Relaxed crystal structures

TiRu3Al2 (P-3m1), relaxed in r2SCAN:
{"group": "P-3m1", "cell": {"a": 4.273, "c": 5.174}, "sites": [["Ti", "1a", 0, 0, 0], ["Al", "2d", "1/3", "2/3", 0.3265], ["Ru", "1b", 0, 0, 0.5], ["Ru", "2d", "1/3", "2/3", 0.8252]]}

TiOs3Al2 (P-3m1), relaxed in r2SCAN:
{"group": "P-3m1", "cell": {"a": 4.287, "c": 5.22}, "sites": [["Ti", "1a", 0, 0, 0], ["Al", "2d", "1/3", "2/3", 0.3277], ["Os", "1b", 0, 0, 0.5], ["Os", "2d", "1/3", "2/3", 0.8259]]}

TiGa2Al2 (Cmcm), relaxed in r2SCAN:
{"group": "Cmcm", "cell": {"a": 3.862, "b": 20.972, "c": 3.895}, "sites": [["Ti", "4c", 0, 0.1471, 0.25], ["Al", "4c", 0, 0.3437, 0.25], ["Al", "4c", 0, 0.7495, 0.25], ["Ga", "4c", 0, 0.5484, 0.25], ["Ga", "4c", 0, 0.9416, 0.25]]}

TiGa2Al2 (C2/m), no spin, relaxed in r2SCAN:
{"group": "C2/m", "cell": {"a": 5.429, "b": 5.526, "c": 10.656, "beta": 97.71}, "sites": [["Ti", "4i", 0.1951, 0, 0.7971], ["Ga", "8j", 0.1041, 0.2503, 0.3901], ["Al", "4g", 0, 0.2501, 0], ["Al", "4i", 0.3022, 0, 0.1917]]}

TiGa2Al2 (I4/mmm), relaxed in r2SCAN:
{"group": "I4/mmm", "cell": {"a": 3.885, "c": 21.368}, "sites": [["Ti", "4e", 0, 0, 0.1498], ["Al", "4e", 0, 0, 0.3467], ["Al", "4d", 0, 0.5, 0.25], ["Ga", "8g", 0, 0.5, 0.0583]]}

TiAg2Al2 (Cmmm), relaxed in r2SCAN:
{"group": "Cmmm", "cell": {"a": 4.005, "b": 20.322, "c": 4.001}, "sites": [["Ti", "4i", 0, 0.0897, 0], ["Al", "2b", 0.5, 0, 0], ["Al", "2d", 0, 0, 0.5], ["Al", "4j", 0, 0.3984, 0.5], ["Ag", "4i", 0, 0.3023, 0], ["Ag", "4j", 0, 0.1954, 0.5]]}

Ti3Ag2Al4 (I4/mmm), relaxed in r2SCAN:
{"group": "I4/mmm", "cell": {"a": 2.863, "c": 35.554}, "sites": [["Ti", "2a", 0, 0, 0], ["Ti", "4e", 0, 0, 0.1121], ["Al", "4e", 0, 0, 0.4443], ["Al", "4e", 0, 0, 0.334], ["Ag", "4e", 0, 0, 0.2197]]}

Ti3Au2Al4 (I4/mmm), relaxed in r2SCAN:
{"group": "I4/mmm", "cell": {"a": 2.886, "c": 35.049}, "sites": [["Ti", "2a", 0, 0, 0], ["Ti", "4e", 0, 0, 0.1124], ["Al", "4e", 0, 0, 0.4442], ["Al", "4e", 0, 0, 0.3331], ["Au", "4e", 0, 0, 0.2174]]}

Ti3Ag2Al4 (Cmmm), relaxed in r2SCAN:
{"group": "Cmmm", "cell": {"a": 3.895, "b": 12.439, "c": 12.042}, "sites": [["Ti", "4i", 0, 0.166, 0], ["Ti", "8n", 0, 0.1697, 0.329], ["Al", "4j", 0, 0.3311, 0.5], ["Al", "8n", 0, 0.33, 0.1632], ["Al", "4k", 0, 0, 0.1654], ["Ag", "2b", 0.5, 0, 0], ["Ag", "4l", 0, 0.5, 0.3254], ["Ag", "2d", 0, 0, 0.5]]}

Ti3Ag2Al4 (P-3m1), relaxed in r2SCAN:
{"group": "P-3m1", "cell": {"a": 4.405, "c": 8.754}, "sites": [["Ti", "1a", 0, 0, 0], ["Ti", "2c", 0, 0, 0.339], ["Ag", "2d", "1/3", "2/3", 0.1728], ["Al", "2d", "1/3", "2/3", 0.8351], ["Al", "2d", "1/3", "2/3", 0.4965]]}
